Relaxed structures from a DFT study of interstitial Na in SiC (P63mc); 4H polytype

They can include metastable forms, forms that only their symmetry keeps from distorting, and reference structures, such as a clean host or a free molecule. Many lattices were held, and may come from another functional.

A supercell with the defect (36 C, 1 Na and 36 Si atoms, charge +1), relaxed in r2SCAN:
73
Lattice="9.228 0 0 4.614 7.9917 0 0 0 10.0714" pbc="T T T"
Si 9.228 5.327 0
Si 12.302 5.327 0
Si 10.765 7.989 0
C 4.673 2.697 1.842
C 7.63 2.696 1.842
C 6.151 5.258 1.843
C 6.151 0 1.891
C 10.765 2.665 1.886
C 3.077 5.325 1.891
C 9.226 5.325 1.891
C 7.692 7.989 1.886
C 13.839 7.989 1.886
Si 3.208 1.851 2.437
Si 9.094 1.851 2.437
Si 6.151 6.949 2.437
Si 6.151 1.769 2.521
Si 4.609 4.441 2.521
Si 7.694 4.441 2.521
Si 10.765 4.443 2.521
Si 9.231 7.1 2.521
Si 12.299 7.1 2.521
Na 1.538 0.887 3.449
C 3.126 1.803 4.426
C 6.151 1.777 4.41
C 9.177 1.804 4.426
C 4.615 4.437 4.41
C 7.687 4.437 4.41
C 10.765 4.455 4.415
C 6.151 7.044 4.426
C 9.242 7.094 4.415
C 12.289 7.094 4.415
Si 6.151 0 5.042
Si 3.077 5.326 5.042
Si 9.226 5.326 5.042
Si 4.633 2.674 5.055
Si 7.67 2.674 5.055
Si 10.765 2.726 5.087
Si 6.151 5.304 5.055
Si 7.744 7.959 5.087
Si 13.787 7.959 5.087
C 4.616 2.664 6.931
C 7.686 2.664 6.931
C 10.765 2.667 6.945
C 3.076 5.326 6.925
C 6.151 5.323 6.931
C 9.227 5.326 6.925
C 7.694 7.988 6.945
C 10.765 7.991 6.925
C 13.837 7.988 6.945
Si 6.151 3.55 7.547
Si 1.537 0.886 7.561
Si 4.621 0.888 7.561
Si 7.682 0.888 7.561
Si 3.081 3.556 7.561
Si 9.222 3.556 7.561
Si 4.611 6.207 7.561
Si 7.691 6.207 7.561
Si 10.765 6.214 7.557
C 4.616 0.887 9.45
C 7.686 0.887 9.45
C 3.077 3.552 9.45
C 6.151 3.55 9.418
C 9.225 3.552 9.45
C 4.612 6.211 9.45
C 7.69 6.211 9.45
C 1.537 0.886 9.45
C 10.765 6.214 9.451
Si 4.626 2.67 10.032
Si 7.677 2.67 10.032
Si 6.151 5.312 10.032
Si 10.765 2.665 10.063
Si 7.691 7.989 10.063
Si 13.839 7.989 10.063

A supercell with the defect (128 C, 1 Na and 128 Si atoms, charge +1), relaxed in r2SCAN:
257
Lattice="12.304 0 0 6.152 10.6556 0 0 0 20.1428" pbc="T T T"
C 4.687 2.706 1.843
C 10.693 2.707 1.843
C 7.69 7.907 1.843
C 6.154 0.002 1.887
C 9.226 0.002 1.887
C 7.69 2.669 1.878
C 13.842 2.67 1.884
C 3.079 5.329 1.887
C 6.156 5.325 1.878
C 9.223 5.325 1.877
C 12.3 5.328 1.887
C 4.615 7.989 1.887
C 10.765 7.988 1.887
C 13.842 7.992 1.888
C 9.233 10.652 1.884
C 18.452 10.653 1.884
Si 3.218 1.859 2.436
Si 12.163 1.86 2.436
Si 7.692 9.603 2.436
Si 6.18 1.776 2.517
Si 9.202 1.777 2.518
Si 7.69 4.44 2.518
Si 4.628 4.464 2.518
Si 10.753 4.464 2.518
Si 13.843 4.451 2.518
Si 6.139 7.081 2.518
Si 9.243 7.081 2.518
Si 12.307 7.106 2.52
Si 15.379 7.106 2.52
Si 10.776 9.763 2.518
Si 13.843 9.766 2.52
Si 16.911 9.764 2.518
Na 1.539 0.889 3.44
C 3.131 1.808 4.427
C 6.161 1.78 4.411
C 9.223 1.78 4.411
C 12.252 1.81 4.428
C 4.621 4.447 4.411
C 7.692 4.442 4.412
C 10.763 4.447 4.411
C 13.844 4.465 4.415
C 6.152 7.098 4.411
C 9.232 7.098 4.411
C 12.307 7.106 4.413
C 15.381 7.106 4.413
C 7.693 9.706 4.428
C 10.788 9.758 4.415
C 13.844 9.768 4.413
C 16.9 9.758 4.415
Si 6.164 0.002 5.042
Si 9.219 0.002 5.042
Si 7.691 2.668 5.043
Si 3.083 5.338 5.042
Si 6.156 5.327 5.043
Si 9.226 5.327 5.043
Si 12.299 5.338 5.042
Si 4.611 7.983 5.042
Si 10.772 7.983 5.042
Si 13.843 7.993 5.041
Si 4.644 2.681 5.059
Si 10.738 2.681 5.059
Si 13.843 2.733 5.089
Si 7.691 7.959 5.059
Si 9.287 10.622 5.089
Si 18.399 10.623 5.089
C 6.154 0.001 6.927
C 9.227 0.001 6.927
C 4.621 2.668 6.938
C 7.69 2.665 6.929
C 10.759 2.668 6.938
C 13.842 2.67 6.947
C 3.078 5.329 6.927
C 6.153 5.327 6.929
C 9.227 5.327 6.929
C 12.303 5.329 6.927
C 4.615 7.99 6.927
C 7.69 7.983 6.938
C 10.766 7.99 6.927
C 13.842 7.992 6.925
C 9.234 10.652 6.947
C 18.451 10.653 6.947
Si 1.537 0.887 7.567
Si 4.623 0.891 7.571
Si 7.689 0.889 7.563
Si 10.756 0.891 7.571
Si 3.083 3.558 7.571
Si 6.156 3.554 7.569
Si 9.222 3.554 7.569
Si 12.295 3.558 7.571
Si 4.614 6.214 7.563
Si 7.689 6.21 7.569
Si 10.764 6.214 7.563
Si 13.841 6.216 7.56
Si 6.15 8.869 7.571
Si 9.229 8.869 7.571
Si 12.304 8.879 7.56
Si 15.379 8.879 7.56
C 1.536 0.886 9.453
C 4.614 0.887 9.456
C 7.688 0.887 9.452
C 10.762 0.887 9.456
C 3.075 3.551 9.456
C 6.152 3.551 9.456
C 9.224 3.551 9.456
C 12.3 3.551 9.456
C 4.612 6.214 9.452
C 7.688 6.212 9.456
C 10.763 6.214 9.452
C 13.84 6.214 9.45
C 6.15 8.876 9.456
C 9.226 8.876 9.456
C 12.302 8.878 9.45
C 15.378 8.878 9.45
Si 4.615 2.664 10.08
Si 7.689 2.663 10.08
Si 10.763 2.664 10.081
Si 13.841 2.664 10.079
Si 6.151 5.327 10.08
Si 9.227 5.327 10.08
Si 12.303 5.329 10.078
Si 15.379 5.329 10.078
Si 7.689 7.989 10.081
Si 10.766 7.99 10.078
Si 13.841 7.991 10.075
Si 16.915 7.99 10.078
Si 9.228 10.654 10.079
Si 12.304 10.654 10.078
Si 15.377 10.654 10.078
Si 18.454 10.654 10.079
C 0 0 11.962
C 3.076 0 11.962
C 6.152 -0.001 11.962
C 9.227 -0.001 11.962
C 1.538 2.664 11.962
C 4.614 2.664 11.963
C 7.69 2.663 11.963
C 10.766 2.664 11.963
C 3.075 5.328 11.962
C 6.151 5.328 11.963
C 9.228 5.328 11.963
C 12.304 5.328 11.962
C 4.613 7.991 11.962
C 7.69 7.991 11.963
C 10.766 7.991 11.962
C 13.842 7.991 11.961
Si 3.077 1.776 12.592
Si 6.152 1.776 12.592
Si 9.229 1.776 12.592
Si 12.305 1.776 12.592
Si 4.614 4.441 12.592
Si 7.691 4.44 12.591
Si 10.767 4.441 12.592
Si 13.843 4.441 12.592
Si 6.152 7.105 12.592
Si 9.229 7.105 12.592
Si 12.305 7.105 12.592
Si 15.38 7.105 12.592
Si 7.691 9.768 12.592
Si 10.767 9.768 12.592
Si 13.843 9.767 12.592
Si 16.918 9.768 12.592
C 3.078 1.777 14.484
C 6.153 1.777 14.483
C 9.231 1.777 14.483
C 12.306 1.777 14.484
C 4.615 4.441 14.483
C 7.692 4.442 14.482
C 10.769 4.441 14.483
C 13.844 4.441 14.484
C 6.153 7.107 14.483
C 9.23 7.107 14.483
C 12.306 7.106 14.484
C 15.381 7.106 14.485
C 7.692 9.77 14.484
C 10.768 9.769 14.484
C 13.844 9.769 14.485
C 16.92 9.769 14.484
Si 0.001 0.001 15.104
Si 3.077 0.001 15.104
Si 6.153 0 15.104
Si 9.229 0 15.104
Si 1.539 2.665 15.104
Si 4.615 2.665 15.102
Si 7.691 2.663 15.099
Si 10.767 2.665 15.102
Si 3.077 5.329 15.104
Si 6.152 5.329 15.099
Si 9.23 5.329 15.099
Si 12.305 5.329 15.104
Si 4.614 7.993 15.104
Si 7.691 7.993 15.102
Si 10.768 7.993 15.104
Si 13.843 7.993 15.106
C 0 0 16.993
C 3.076 0 16.993
C 6.153 -0.001 16.993
C 9.228 -0.001 16.993
C 1.538 2.664 16.993
C 4.614 2.664 16.991
C 7.69 2.662 16.985
C 10.766 2.664 16.991
C 3.076 5.329 16.993
C 6.15 5.329 16.985
C 9.23 5.329 16.985
C 12.305 5.329 16.993
C 4.613 7.992 16.993
C 7.69 7.991 16.991
C 10.767 7.992 16.993
C 13.842 7.992 16.996
Si 1.537 0.887 17.619
Si 4.615 0.887 17.616
Si 7.689 0.887 17.618
Si 10.764 0.887 17.616
Si 3.075 3.553 17.616
Si 6.155 3.554 17.606
Si 9.223 3.554 17.607
Si 12.303 3.553 17.616
Si 4.613 6.215 17.618
Si 7.689 6.211 17.607
Si 10.765 6.215 17.618
Si 13.841 6.216 17.622
Si 6.15 8.878 17.616
Si 9.229 8.878 17.616
Si 12.304 8.879 17.622
Si 15.379 8.879 17.622
C 1.536 0.886 19.517
C 4.615 0.888 19.514
C 7.688 0.887 19.515
C 10.761 0.888 19.514
C 3.077 3.552 19.514
C 6.16 3.556 19.497
C 9.216 3.556 19.497
C 12.299 3.552 19.514
C 4.613 6.214 19.515
C 7.688 6.203 19.497
C 10.763 6.214 19.515
C 13.84 6.214 19.519
C 6.15 8.875 19.514
C 9.226 8.875 19.514
C 12.302 8.878 19.519
C 15.378 8.878 19.519
Si 6.153 -0.001 20.137
Si 9.225 -0.001 20.137
Si 4.631 2.674 20.099
Si 7.689 2.664 20.128
Si 10.747 2.674 20.099
Si 13.841 2.666 20.128
Si 3.076 5.329 20.137
Si 6.152 5.326 20.128
Si 9.226 5.326 20.128
Si 12.302 5.329 20.137
Si 4.612 7.989 20.137
Si 7.689 7.97 20.099
Si 10.766 7.989 20.137
Si 13.841 7.991 20.14
Si 9.23 10.653 20.128
Si 18.453 10.653 20.129

A supercell with the defect (36 C, 1 Na and 36 Si atoms, charge +1), relaxed in HSE06 with r2SCAN's correction to the forces for the k-mesh:
73
Lattice="9.2062 0 0 4.6031 7.9728 0 0 0 10.0483" pbc="T T T"
Si 9.204 5.314 0.001
Si 12.27 5.314 0.001
Si 10.737 7.969 0.001
C 4.663 2.692 1.838
C 7.611 2.692 1.839
C 6.137 5.245 1.839
C 6.137 0.001 1.887
C 10.74 2.66 1.883
C 3.07 5.313 1.887
C 9.204 5.314 1.887
C 7.674 7.971 1.883
C 13.807 7.971 1.883
Si 3.205 1.85 2.433
Si 9.076 1.85 2.433
Si 6.14 6.935 2.433
Si 6.14 1.768 2.516
Si 4.601 4.434 2.516
Si 7.678 4.433 2.516
Si 10.743 4.436 2.517
Si 9.213 7.086 2.517
Si 12.273 7.086 2.517
Na 1.535 0.887 3.441
C 3.126 1.807 4.417
C 6.144 1.78 4.401
C 9.162 1.807 4.417
C 4.611 4.434 4.401
C 7.676 4.434 4.401
C 10.747 4.452 4.405
C 6.144 7.034 4.417
C 9.227 7.084 4.405
C 12.267 7.085 4.405
Si 6.14 0.005 5.031
Si 4.626 2.672 5.045
Si 7.655 2.672 5.045
Si 3.073 5.318 5.031
Si 6.14 5.295 5.044
Si 9.208 5.318 5.031
Si 10.744 2.723 5.076
Si 7.729 7.945 5.076
Si 13.758 7.945 5.076
C 6.138 0 6.911
C 4.607 2.659 6.917
C 7.67 2.659 6.917
C 10.741 2.662 6.931
C 3.07 5.315 6.911
C 6.138 5.312 6.917
C 9.206 5.315 6.911
C 7.677 7.97 6.931
C 13.806 7.97 6.931
Si 1.532 0.883 7.546
Si 4.608 0.885 7.545
Si 7.662 0.885 7.545
Si 3.072 3.546 7.545
Si 6.135 3.541 7.531
Si 9.199 3.546 7.545
Si 4.599 6.191 7.545
Si 7.672 6.191 7.545
Si 10.738 6.199 7.541
C 1.528 0.881 9.43
C 4.6 0.881 9.429
C 7.663 0.881 9.429
C 3.064 3.54 9.429
C 6.131 3.538 9.396
C 9.198 3.54 9.429
C 4.596 6.193 9.429
C 7.666 6.193 9.429
C 10.734 6.196 9.43
Si 4.612 2.663 10.009
Si 7.656 2.663 10.009
Si 10.737 2.658 10.041
Si 6.134 5.298 10.009
Si 7.671 7.969 10.041
Si 13.804 7.969 10.041

A supercell with the defect (36 C, 1 Na and 36 Si atoms, charge +1), relaxed in PBEsol with r2SCAN's correction to the forces for the k-mesh:
73
Lattice="9.2371 0 0 4.6185 7.9995 0 0 0 10.0796" pbc="T T T"
Si 9.234 5.331 0.002
Si 12.311 5.331 0.002
Si 10.773 7.996 0.002
C 4.682 2.703 1.842
C 7.634 2.703 1.842
C 6.158 5.259 1.842
C 6.158 0.001 1.893
C 1.54 2.667 1.89
C 3.08 5.331 1.893
C 9.236 5.331 1.893
C 4.617 7.998 1.89
C 7.699 7.998 1.89
Si 3.218 1.858 2.438
Si 9.104 1.858 2.438
Si 6.161 6.956 2.438
Si 6.161 1.773 2.525
Si 4.616 4.449 2.525
Si 7.705 4.449 2.525
Si 10.779 4.45 2.524
Si 9.243 7.11 2.524
Si 12.315 7.11 2.524
Na 1.54 0.89 3.455
C 3.137 1.813 4.431
C 6.164 1.786 4.415
C 9.192 1.814 4.431
C 4.627 4.45 4.415
C 7.702 4.449 4.415
C 10.783 4.468 4.419
C 6.164 7.058 4.431
C 9.258 7.108 4.419
C 12.308 7.108 4.419
Si 6.161 0.005 5.047
Si 3.084 5.336 5.047
Si 9.239 5.336 5.047
Si 4.642 2.682 5.061
Si 7.68 2.682 5.061
Si 10.78 2.733 5.093
Si 6.161 5.313 5.06
Si 7.755 7.972 5.092
Si 13.804 7.972 5.092
C 6.159 0 6.932
C 4.622 2.668 6.938
C 7.696 2.668 6.939
C 3.08 5.333 6.932
C 6.159 5.33 6.938
C 9.237 5.333 6.932
C 10.777 2.671 6.954
C 7.702 7.997 6.954
C 13.852 7.997 6.954
Si 1.538 0.886 7.57
Si 4.624 0.888 7.569
Si 7.688 0.888 7.569
Si 3.082 3.558 7.569
Si 6.156 3.553 7.553
Si 9.23 3.558 7.569
Si 4.615 6.212 7.569
Si 7.698 6.212 7.569
Si 10.775 6.219 7.564
C 6.151 3.55 9.424
C 1.533 0.883 9.46
C 4.615 0.884 9.459
C 7.688 0.884 9.459
C 3.074 3.552 9.459
C 9.229 3.552 9.459
C 4.611 6.214 9.459
C 7.692 6.214 9.459
C 10.77 6.216 9.46
Si 4.628 2.672 10.038
Si 7.681 2.672 10.039
Si 6.154 5.316 10.039
Si 10.773 2.666 10.074
Si 7.696 7.996 10.074
Si 13.85 7.996 10.074
